Relaxed surfaces of HfTh3Li8Te12 (C2)

Miller indices refer to the conventional cell with roughly a = 8.6 Å, b = 26.5 Å, c = 7.5 Å, beta = 125.0°. A slab's termination, or an adsorbate's site, needn't be the most stable one. Unless it was free, the lattice is the bulk crystal's, which may come from another functional.

A (001) slab (2 Hf, 16 Li, 24 Te and 6 Th atoms), relaxed in r2SCAN with the first 24 atoms held:
48
Lattice="8.6427 0 0 -4.3213 13.161 0 0 0 25.0196" pbc="T T F"
Te 6.509 1.058 10.985
Li 4.321 3.019 11.03
Li 0 3.49 11.03
Te 6.55 5.652 10.988
Li 4.321 7.635 11.03
Hf 0 7.676 11.03
Te -2.126 9.703 11.036
Te 2.126 9.703 11.023
Th 0 11.941 11.03
Li 4.321 12.185 11.03
Te 2.134 1.058 11.075
Te 2.093 5.652 11.071
Te 0.093 7.723 13.945
Te 4.383 12.038 14.046
Li 2.194 1.013 14.097
Th 6.515 1.121 14.097
Te 0.078 3.328 14.133
Te 4.309 3.328 14.061
Li 2.194 5.597 14.097
Th 6.515 5.57 14.097
Li -2.128 9.727 14.097
Li 2.194 9.968 14.097
Te 0.004 12.038 14.149
Te 4.294 7.723 14.25
Te -0.009 3.425 7.781
Te 4.414 7.679 7.778
Te 4.26 3.224 7.89
Te -0.124 12.071 7.908
Te 4.17 12.087 7.879
Li 6.381 0.898 8.124
Th 1.961 1.058 8.062
Th 2.268 5.598 8.08
Li 6.491 5.703 8.139
Te 0.017 7.719 8.136
Li 2.425 9.705 8.189
Li -2.466 10.051 8.194
Li 0.255 2.852 16.946
Li 4.093 3.661 16.942
Li 0.103 7.627 17.027
Hf 4.209 7.645 16.979
Li 0.111 12.319 17.003
Th 4.587 11.995 17.08
Te 6.645 1.005 17.212
Te 6.331 5.703 17.2
Te 2.335 1.041 17.301
Te 2.237 5.749 17.358
Te -2.192 9.595 17.372
Te 2.362 9.815 17.368

A (100) slab (3 Hf, 24 Li, 36 Te and 9 Th atoms), relaxed in r2SCAN with the first 36 atoms held:
72
Lattice="7.5422 0 0 0 26.3221 0 0 0 26.4408" pbc="T T F"
Te 0.088 5.438 11.325
Te 3.745 3.458 11.439
Te 3.765 7.509 11.384
Te 7.486 9.833 11.447
Te 3.791 12.103 11.415
Te 0.025 14.284 11.41
Te 7.516 1.123 11.516
Te 3.796 16.619 11.487
Te 3.776 20.67 11.542
Te 0.055 22.994 11.479
Te 3.75 25.264 11.511
Te 7.453 18.599 11.601
Li 5.027 0.976 13.22
Li 1.256 3.434 13.22
Li 5.027 5.526 13.22
Th 1.256 7.591 13.22
Li 5.027 10.142 13.22
Th 1.256 12.04 13.22
Th 5.027 14.381 13.22
Li 1.256 16.355 13.22
Hf 5.027 18.646 13.22
Li 1.256 20.725 13.22
Li 5.027 22.832 13.22
Li 1.256 25.309 13.22
Te 2.602 18.599 14.84
Te 2.538 1.123 14.925
Te 6.278 20.67 14.899
Te 6.305 25.264 14.93
Te 6.309 3.458 15.002
Te 2.569 9.833 14.994
Te 6.263 12.103 15.026
Te 2.488 14.284 15.031
Te 6.259 16.619 14.954
Te 2.457 22.994 14.962
Te 2.424 5.438 15.116
Te 6.29 7.509 15.057
Te 6.112 18.336 7.676
Te 1.005 19.679 7.754
Te 1.23 25.347 7.807
Te 5.068 1.194 7.896
Te 1.639 3.835 7.913
Te 4.85 22.926 7.998
Li 6.663 2.841 9.447
Th 2.51 1.121 9.544
Th 6.284 20.842 9.629
Li 2.525 23.588 9.603
Th 6.254 25.211 9.559
Hf 2.449 5.278 10.039
Li 6.242 16.823 9.994
Li 2.248 18.85 10.111
Li 6.294 7.619 10.528
Li 6.318 12.062 10.541
Li 2.565 9.828 10.632
Li 2.543 14.423 10.551
Li 7.489 9.828 15.808
Li 3.76 7.619 15.913
Li 3.736 12.062 15.9
Li 7.511 14.423 15.89
Li 0.265 18.85 16.33
Hf 0.063 5.278 16.402
Li 3.812 16.823 16.447
Th 3.77 20.842 16.812
Li 7.529 23.588 16.837
Th 0.002 1.121 16.897
Th 3.801 25.211 16.881
Li 3.392 2.841 16.994
Te 5.204 22.926 18.443
Te 4.987 1.194 18.545
Te 0.873 3.835 18.528
Te 1.282 25.347 18.634
Te 1.507 19.679 18.687
Te 3.942 18.336 18.765

A (26-1) slab (4 Hf, 32 Li, 48 Te and 12 Th atoms), relaxed in r2SCAN with the first 48 atoms held:
96
Lattice="12.2707 0 0 0.139 18.4732 0 0 0 25.2125" pbc="T T F"
Li 6.228 8.215 10.889
Te 0.169 17.55 10.937
Th 0.046 2.163 10.993
Te 9.198 2.252 11.04
Li 9.273 5.27 11.02
Te 12.296 5.322 11.032
Li 0.139 14.536 11.049
Li 3.23 17.543 10.978
Te 6.291 17.502 10.986
Te 3.165 2.212 11.081
Th 3.137 5.347 11.096
Te 6.249 5.283 11.072
Te 9.259 8.404 11.138
Te 3.197 8.467 11.074
Th 9.319 11.549 11.139
Te 6.21 11.655 11.148
Hf 6.274 14.565 11.078
Te 9.19 14.643 11.067
Li 9.365 17.714 11.147
Li 6.182 2.337 11.163
Li 0.093 8.551 11.219
Te 0.157 11.559 11.245
Li 3.183 11.568 11.159
Te 3.358 14.555 11.155
Li 0.046 5.183 13.967
Te 6.258 14.518 14.015
Li 3.091 2.238 14.099
Te 6.114 2.289 14.111
Li 6.228 11.504 14.128
Te 3.009 11.61 14.145
Te 0.109 14.469 14.064
Li 9.319 14.511 14.057
Th 6.274 17.604 14.071
Te 3.156 17.693 14.118
Te 0.068 2.251 14.15
Th 9.226 2.315 14.174
Te 3.077 5.372 14.216
Te 9.286 5.435 14.152
Th 3.137 8.516 14.218
Li 9.273 8.536 14.237
Te 12.3 8.623 14.227
Hf 0.093 11.533 14.156
Te 9.447 11.523 14.234
Li 3.183 14.682 14.225
Te 9.393 17.653 14.16
Li 0.139 17.778 14.242
Li 6.182 5.518 14.298
Te 6.246 8.527 14.324
Te 2.886 17.508 7.566
Te 9.63 17.492 7.646
Te 9.396 5.277 7.849
Te 6.336 8.226 7.751
Te 0.065 1.902 7.925
Te 6.259 2.097 7.905
Te 0.169 8.429 7.904
Te 3.236 11.462 7.924
Th 6.304 5.101 8.039
Te 3.199 5.284 7.963
Te 9.302 11.48 8.005
Te 12.361 14.593 8.044
Li 9.287 1.829 8.133
Th 9.434 8.388 8.109
Th 3.167 14.466 8.142
Li 3.309 2.194 8.197
Li 0.135 5.664 8.204
Li 3.084 8.566 8.15
Te 6.282 14.657 8.183
Li 9.425 14.708 8.229
Hf 12.351 17.498 8.191
Li 6.847 17.741 8.179
Li 0.334 11.24 8.271
Li 6.147 11.676 8.301
Li 5.988 2.029 16.959
Li 12.137 8.408 17.042
Li 3.312 11.416 16.99
Li 6.363 14.405 17.048
Li 9.302 17.372 17.007
Li 0.191 2.764 17.053
Hf 6.257 8.672 17.053
Te 0.134 11.495 17.062
Li 9.052 11.691 17.085
Th 12.241 14.57 17.067
Th 3.116 17.831 17.149
Li 2.974 5.378 17.158
Th 9.315 5.557 17.201
Te 6.222 17.593 17.213
Te 3.103 2.365 17.336
Te 9.141 2.449 17.276
Te 3.386 8.477 17.312
Te 12.303 17.69 17.314
Te 9.141 8.654 17.362
Te 6.186 11.436 17.369
Te 9.243 14.566 17.354
Te 0.049 5.586 17.469
Te 3.072 14.714 17.477
Te 6.254 5.829 17.622

A (22-1) slab (3 Hf, 24 Li, 36 Te and 9 Th atoms), relaxed in r2SCAN with the first 32 atoms held:
72
Lattice="12.2707 0 0 0.0463 13.8522 0 0 0 28.0219" pbc="T T F"
Li 0.046 4.216 11.862
Te 9.286 4.524 11.915
Te 6.198 11.23 11.927
Te 0.076 11.251 11.861
Li 3.137 11.264 11.902
Te 3.077 4.496 12.001
Li 6.182 4.664 12.009
Li 9.273 11.492 11.977
Li 3.091 1.636 13.289
Te 0.068 1.671 13.329
Te 6.114 1.688 13.277
Th 9.226 1.739 13.322
Li 0.046 8.602 13.302
Hf 6.182 8.641 13.314
Te 9.098 8.705 13.27
Te 3.266 8.666 13.388
Th 6.182 12.693 14.645
Te 3.063 12.794 14.648
Li 3.091 5.992 14.719
Th 9.226 5.966 14.71
Te 6.118 6.065 14.671
Te 9.3 12.776 14.703
Li 0.046 12.925 14.721
Te 0.064 6.022 14.801
Li 6.135 2.868 15.967
Te 3.104 3.176 16.021
Te 6.165 9.904 15.967
Li 9.226 9.916 16.007
Te 12.287 9.882 16.032
Te 9.166 3.148 16.106
Li 12.271 3.316 16.114
Li 3.091 10.144 16.082
Te 3.138 5.802 7.806
Te 12.22 12.44 7.86
Li 2.589 12.453 8.331
Li 0.524 5.636 8.458
Te 9.54 9.662 8.93
Te 2.815 9.875 8.87
Te 0.11 3 9.028
Te 6.293 3.085 9.082
Th 3.351 3.177 9.311
Hf 12.194 10.062 9.409
Li 9.002 2.871 9.602
Li 6.982 9.73 9.734
Th 0.015 0.269 10.421
Te 3.184 0.227 10.454
Th 3.141 7.349 10.507
Te 9.171 0.258 10.563
Li 6.229 0.802 10.605
Te 0.028 7.332 10.584
Li 9.397 7.517 10.722
Te 6.253 7.309 10.752
Li 6.19 7.046 17.29
Te 2.934 7.346 17.346
Te 6.152 0.317 17.417
Li 9.173 13.739 17.357
Th 3.043 0.328 17.532
Te 12.155 0.354 17.483
Hf 12.252 7.23 17.516
Te 9.359 7.353 17.467
Li 6.408 11.564 18.346
Li 8.852 4.81 18.388
Th 3.256 4.549 18.693
Th 12.041 11.257 18.658
Te 0.039 4.729 18.838
Te 9.102 11.437 18.915
Te 6.174 4.855 18.998
Te 2.994 11.471 18.962
Li 0.419 2.132 19.503
Li 2.553 8.889 19.519
Te 12.234 8.554 20.065
Te 3.007 1.892 20.199
